Relaxed surfaces of Be27S26 (F-43m)

Miller indices refer to the conventional cell with roughly a = 14.5 Å. A slab's termination, or an adsorbate's site, needn't be the most stable one. Unless it was free, the lattice is the bulk crystal's, which may come from another functional.

A (110) slab (54 Be and 52 S atoms), relaxed in r2SCAN:
106
Lattice="10.2792 0 0 0 14.537 0 0 0 22.236" pbc="T T F"
S 0 0.009 6.729
S 3.428 0.013 6.688
S 6.851 0.013 6.688
S 0 4.923 6.732
S 0 9.612 6.748
S 3.456 9.539 6.794
S 6.823 9.539 6.794
S 3.523 5.106 6.859
S 6.756 5.106 6.859
Be 1.719 0.967 7.173
Be 5.14 0.973 7.162
Be 8.56 0.967 7.173
Be 1.731 10.53 7.223
Be 5.14 10.54 7.232
Be 8.548 10.53 7.223
Be 1.713 5.86 7.251
Be 8.566 5.86 7.251
Be 5.14 6.15 7.639
Be 3.43 13.365 8.417
Be 6.85 13.365 8.417
S 1.726 2.525 8.494
S 5.14 2.522 8.495
S 8.553 2.525 8.494
Be 0 3.728 8.452
Be 3.44 3.775 8.462
Be 6.839 3.775 8.462
Be 0 8.539 8.545
S 1.722 12.127 8.502
S 5.14 12.132 8.504
S 8.557 12.127 8.502
Be 0 13.351 8.451
S 1.722 7.333 8.642
S 8.557 7.333 8.642
Be 3.494 8.439 8.563
Be 6.786 8.439 8.563
S 0 0.046 10.232
S 3.429 0.044 10.177
S 6.851 0.044 10.177
Be 1.713 1.274 10.221
Be 5.14 1.279 10.217
Be 8.566 1.274 10.221
Be 5.14 6.192 10.227
S 0 4.886 10.267
S 3.44 4.92 10.271
S 6.839 4.92 10.271
Be 1.711 6.107 10.345
Be 8.568 6.107 10.345
S 0 9.742 10.286
S 3.446 9.7 10.27
S 6.833 9.7 10.27
Be 5.14 10.939 10.279
Be 1.716 10.952 10.273
Be 8.564 10.952 10.273
S 5.14 2.473 11.95
Be 3.429 13.375 11.891
Be 6.851 13.375 11.891
S 1.693 2.431 11.966
S 8.586 2.431 11.966
Be 0 3.671 11.957
Be 3.424 3.684 11.963
Be 6.855 3.684 11.963
S 5.14 7.315 12.004
Be 0 8.547 12.019
Be 3.426 8.542 12.015
Be 6.853 8.542 12.015
S 1.7 12.189 11.965
S 5.14 12.155 11.969
S 8.58 12.189 11.965
Be 0 13.46 12.009
S 1.711 7.312 12.059
S 8.568 7.312 12.059
S 3.417 0.065 13.594
S 6.862 0.065 13.594
Be 1.646 1.17 13.673
Be 8.633 1.17 13.673
Be 5.14 1.27 13.691
S 0 4.864 13.732
S 3.417 4.859 13.734
S 6.862 4.859 13.734
S 0 9.791 13.741
S 3.414 9.793 13.742
S 6.866 9.793 13.742
Be 1.71 6.097 13.819
Be 5.14 6.083 13.785
Be 8.569 6.097 13.819
Be 1.699 11.043 13.774
Be 5.14 10.997 13.784
Be 8.58 11.043 13.774
Be 0 13.418 14.597
Be 0 3.271 15.004
Be 3.408 3.262 15.013
Be 6.871 3.262 15.013
Be 3.427 13.128 14.985
Be 6.852 13.128 14.985
Be 0 8.242 15.074
Be 3.421 8.235 15.063
Be 6.859 8.235 15.063
S 1.684 2.271 15.442
S 8.595 2.271 15.442
S 1.617 12.374 15.377
S 8.663 12.374 15.377
S 5.14 2.344 15.488
S 1.712 7.282 15.548
S 5.14 7.277 15.507
S 8.568 7.282 15.548
S 5.14 12.192 15.504

A (110) slab with H added as an adsorbate (54 Be, 1 H and 52 S atoms), relaxed in RPBE with the first 71 atoms held:
107
Lattice="10.3804 0 0 0 14.6801 0 0 0 22.3216" pbc="T T F"
S 3.462 0.017 5.438
S 6.919 0.017 5.438
S 0 0.012 5.481
S 0 4.971 5.483
S 3.489 9.643 5.541
S 6.891 9.643 5.541
S 0 9.716 5.496
S 3.559 5.152 5.612
S 6.822 5.152 5.612
Be 1.736 0.969 5.947
Be 5.19 0.975 5.934
Be 8.644 0.969 5.947
Be 1.731 5.902 6.025
Be 8.649 5.902 6.025
Be 1.746 10.633 5.994
Be 5.19 10.637 6.01
Be 8.634 10.633 5.994
Be 5.19 6.188 6.425
Be 0 3.765 7.218
Be 3.474 3.812 7.23
Be 6.906 3.812 7.23
Be 0 13.489 7.218
Be 3.463 13.502 7.183
Be 6.917 13.502 7.183
S 1.742 2.548 7.265
S 5.19 2.546 7.265
S 8.638 2.548 7.265
Be 3.515 8.537 7.325
Be 6.865 8.537 7.325
Be 0 8.627 7.307
S 1.739 12.251 7.27
S 5.19 12.256 7.272
S 8.642 12.251 7.27
S 1.739 7.407 7.406
S 8.641 7.407 7.406
S 0 0.048 9.023
S 3.462 0.046 8.963
S 6.918 0.046 8.963
Be 1.729 1.286 9.009
Be 5.19 1.292 9.003
Be 8.651 1.286 9.009
Be 5.19 6.25 9.006
S 0 4.937 9.051
S 3.474 4.969 9.055
S 6.907 4.969 9.055
Be 1.729 6.169 9.127
Be 8.651 6.169 9.127
S 0 9.839 9.067
S 3.48 9.798 9.052
S 6.901 9.798 9.052
Be 1.731 11.063 9.057
Be 5.19 11.05 9.063
Be 8.649 11.063 9.057
Be 3.461 13.509 10.694
Be 6.919 13.509 10.694
S 1.711 2.458 10.77
S 5.19 2.499 10.754
S 8.67 2.458 10.77
Be 0 3.71 10.759
Be 3.459 3.723 10.765
Be 6.922 3.723 10.765
S 5.19 7.388 10.799
Be 0 8.632 10.818
Be 3.461 8.626 10.812
Be 6.919 8.626 10.812
S 1.717 12.31 10.767
S 5.19 12.277 10.77
S 8.664 12.31 10.767
Be 0 13.59 10.816
S 1.728 7.386 10.858
S 8.652 7.386 10.858
H 10.377 14.138 12.244
S 3.483 0.061 12.442
S 6.897 0.061 12.442
S 0 4.92 12.529
S 3.456 4.934 12.528
S 6.926 4.934 12.528
Be 5.191 1.351 12.566
Be 2.115 1.592 12.585
Be 8.268 1.59 12.586
Be 1.731 6.17 12.638
Be 5.191 6.167 12.6
Be 8.649 6.17 12.639
S 0 9.873 12.552
S 3.458 9.869 12.551
S 6.923 9.87 12.551
Be 1.736 11.109 12.578
Be 5.191 11.096 12.603
Be 8.645 11.109 12.577
Be -0.001 13.217 13.44
Be 0 3.309 13.798
Be 3.475 3.355 13.844
Be 6.908 3.354 13.843
Be 3.465 13.226 13.811
Be 6.915 13.226 13.81
Be 0 8.292 13.884
Be 3.456 8.281 13.872
Be 6.925 8.281 13.872
S 1.673 12.394 14.249
S 8.707 12.395 14.25
S 5.19 12.292 14.346
S 1.728 2.411 14.382
S 5.191 2.435 14.372
S 8.654 2.41 14.383
S 5.191 7.345 14.356
S 1.727 7.35 14.391
S 8.654 7.35 14.391

A (110) slab (54 Be and 52 S atoms), relaxed in RPBE with the first 71 atoms held:
106
Lattice="10.3804 0 0 0 14.6801 0 0 0 22.3216" pbc="T T F"
S 3.462 0.017 5.438
S 6.919 0.017 5.438
S 0 0.012 5.481
S 0 4.971 5.483
S 3.489 9.643 5.541
S 6.891 9.643 5.541
S 0 9.716 5.496
S 3.559 5.152 5.612
S 6.822 5.152 5.612
Be 1.736 0.969 5.947
Be 5.19 0.975 5.934
Be 8.644 0.969 5.947
Be 1.731 5.902 6.025
Be 8.649 5.902 6.025
Be 1.746 10.633 5.994
Be 5.19 10.637 6.01
Be 8.634 10.633 5.994
Be 5.19 6.188 6.425
Be 0 3.765 7.218
Be 3.474 3.812 7.23
Be 6.906 3.812 7.23
Be 0 13.489 7.218
Be 3.463 13.502 7.183
Be 6.917 13.502 7.183
S 1.742 2.548 7.265
S 5.19 2.546 7.265
S 8.638 2.548 7.265
Be 3.515 8.537 7.325
Be 6.865 8.537 7.325
Be 0 8.627 7.307
S 1.739 12.251 7.27
S 5.19 12.256 7.272
S 8.642 12.251 7.27
S 1.739 7.407 7.406
S 8.641 7.407 7.406
S 0 0.048 9.023
S 3.462 0.046 8.963
S 6.918 0.046 8.963
Be 1.729 1.286 9.009
Be 5.19 1.292 9.003
Be 8.651 1.286 9.009
Be 5.19 6.25 9.006
S 0 4.937 9.051
S 3.474 4.969 9.055
S 6.907 4.969 9.055
Be 1.729 6.169 9.127
Be 8.651 6.169 9.127
S 0 9.839 9.067
S 3.48 9.798 9.052
S 6.901 9.798 9.052
Be 1.731 11.063 9.057
Be 5.19 11.05 9.063
Be 8.649 11.063 9.057
Be 3.461 13.509 10.694
Be 6.919 13.509 10.694
S 1.711 2.458 10.77
S 5.19 2.499 10.754
S 8.67 2.458 10.77
Be 0 3.71 10.759
Be 3.459 3.723 10.765
Be 6.922 3.723 10.765
S 5.19 7.388 10.799
Be 0 8.632 10.818
Be 3.461 8.626 10.812
Be 6.919 8.626 10.812
S 1.717 12.31 10.767
S 5.19 12.277 10.77
S 8.664 12.31 10.767
Be 0 13.59 10.816
S 1.728 7.386 10.858
S 8.652 7.386 10.858
S 3.451 0.067 12.415
S 6.93 0.067 12.415
Be 1.676 1.198 12.498
Be 8.706 1.197 12.497
Be 5.19 1.286 12.515
S 0 4.916 12.549
S 3.452 4.911 12.552
S 6.929 4.911 12.552
Be 5.19 6.149 12.603
Be 1.727 6.162 12.639
Be 8.654 6.162 12.639
S 0 9.886 12.557
S 3.448 9.888 12.556
S 6.933 9.888 12.556
Be 5.19 11.105 12.604
Be 1.716 11.153 12.591
Be 8.665 11.153 12.591
Be -0.001 13.531 13.391
Be 0 3.298 13.813
Be 3.444 3.294 13.829
Be 6.937 3.294 13.829
Be 3.459 13.243 13.796
Be 6.921 13.243 13.797
Be 0 8.316 13.888
Be 3.454 8.309 13.875
Be 6.926 8.309 13.875
S 1.63 12.495 14.208
S 8.749 12.494 14.208
S 1.702 2.304 14.282
S 8.68 2.303 14.282
S 5.191 2.376 14.326
S 5.19 7.352 14.341
S 5.19 12.311 14.338
S 1.729 7.357 14.384
S 8.652 7.357 14.384
